Relaxed structures: BaIn2Te4

One point defect at a time was put into BaIn2Te4: In vacancy (site 1 of 2); Te vacancy. The perfect cell has 28 atoms. Its lattice was held, and the atoms relaxed.

A neutral In vacancy (site 1 of 2) in BaIn2Te4 (P4/nbm), 28-atom cell, spin-polarized, relaxed in r2SCAN:
27
Lattice="8.6819 0 7.1905 0 8.6819 7.1905 0 -8.6819 7.1905" pbc="T T T"
Ba 0.038 -0.007 0.28
Te 1.583 -2.838 5.302
Te 2.836 1.59 5.292
In 0.033 -4.293 7.203
Ba 4.338 -4.114 7.187
In 4.338 0.12 7.187
Te 1.423 2.701 8.893
Te 1.576 -5.729 9.065
Te 7.094 -2.838 9.072
Te 2.806 -1.35 9.055
Te 5.841 1.59 9.083
Te 2.579 6.826 9.146
In 4.142 8.586 10.567
In 4.535 -0.096 10.997
Te 6.097 -1.856 12.418
Te 7.101 2.953 12.499
Te 5.871 7.332 12.51
Te 7.254 -5.981 12.671
Te 1.533 -2.674 12.665
Te 3.372 1.263 13.362
Ba 8.639 -0.007 14.094
Ba 4.338 -4.301 14.378
In 8.643 4.388 14.362
Te 5.305 1.263 15.393
Te 7.144 -2.674 16.09
In 8.679 -4.135 17.973
In 8.679 4.242 17.973

A neutral In vacancy (site 1 of 2) in BaIn2Te4 (P4/nbm), 28-atom cell, spin-polarized, relaxed in PBEsol:
27
Lattice="8.4754 0 7.0623 0 8.4754 7.0623 0 -8.4754 7.0623" pbc="T T T"
Ba 0.015 -0.015 0.345
Te 1.624 -2.726 5.095
Te 2.753 1.6 5.152
In 0.089 -4.151 7.071
Ba 4.235 -4.003 7.059
In 4.235 0.123 7.059
Te 1.409 2.575 8.673
Te 1.607 -5.613 8.95
Te 2.669 -1.355 8.891
Te 6.847 -2.726 9.023
Te 5.718 1.6 8.966
Te 2.484 6.593 9.002
In 4.384 -0.1 10.833
Te 5.986 -1.883 12.178
Te 6.863 2.862 12.23
Te 5.802 7.121 12.289
Te 7.061 -5.9 12.507
Te 1.55 -2.531 12.467
Te 3.228 1.239 13.163
Ba 8.455 -0.015 13.773
Ba 4.235 -4.23 14.121
In 8.382 4.325 14.109
Te 5.242 1.239 15.08
Te 6.92 -2.531 15.775
In 4.087 -0.1 17.41
In 8.473 -3.975 17.652
In 8.473 4.062 17.652

A neutral Te vacancy in BaIn2Te4 (P4/nbm), 28-atom cell, relaxed in r2SCAN:
27
Lattice="8.6819 0 7.1905 0 8.6819 7.1905 0 -8.6819 7.1905" pbc="T T T"
In 4.328 0.013 3.595
Te 1.455 -2.789 5.267
Te 2.81 1.531 5.418
Ba 0.047 0.006 7.247
In 4.348 -0.007 7.192
Ba 4.335 4.294 7.247
Te 1.478 -5.819 8.962
Te 2.895 -1.642 8.975
Te 5.983 1.446 8.975
Te 1.732 2.609 9.009
Te 2.773 7.171 8.97
In 4.407 -0.066 10.772
In 8.661 4.362 10.887
Te 7.129 -5.796 12.458
Te 2.83 1.511 12.518
Te 5.903 -1.562 12.633
Te 5.892 7.131 12.594
Te 1.464 -2.836 12.799
Te 7.177 2.877 12.799
Ba 0.033 0.12 14.201
Ba 4.221 4.308 14.201
In 8.641 -4.3 14.305
In 4.336 0.005 14.37
In 8.618 4.405 14.782
Te 7.152 -2.811 16.192
Te 5.852 1.568 16.16
In 8.635 4.387 17.679

A neutral Te vacancy in BaIn2Te4 (P4/nbm), 28-atom cell, relaxed in PBEsol:
27
Lattice="8.4754 0 7.0623 0 8.4754 7.0623 0 -8.4754 7.0623" pbc="T T T"
In 4.205 0.033 3.531
Te 1.465 -2.669 5.162
Te 2.685 1.553 5.333
Ba 0.047 -0.007 7.136
In 4.242 -0.004 7.067
Ba 4.245 4.191 7.136
Te 1.495 -5.732 8.792
Te 2.775 -1.65 8.826
Te 5.888 1.463 8.826
Te 2.648 6.955 8.815
Te 1.731 2.507 8.871
In 4.305 -0.067 10.586
In 8.469 4.244 10.684
Te 6.907 -5.702 12.224
Te 2.703 1.535 12.268
Te 5.791 6.922 12.343
Te 5.804 -1.566 12.429
Te 1.495 -2.736 12.55
Te 6.974 2.743 12.55
In 8.433 -4.195 14.044
Ba 0.022 0.097 13.957
Ba 4.141 4.216 13.957
In 4.211 0.027 14.113
In 8.418 4.295 14.491
Te 6.94 -2.702 15.922
Te 5.758 1.59 15.877
In 8.412 4.301 17.364
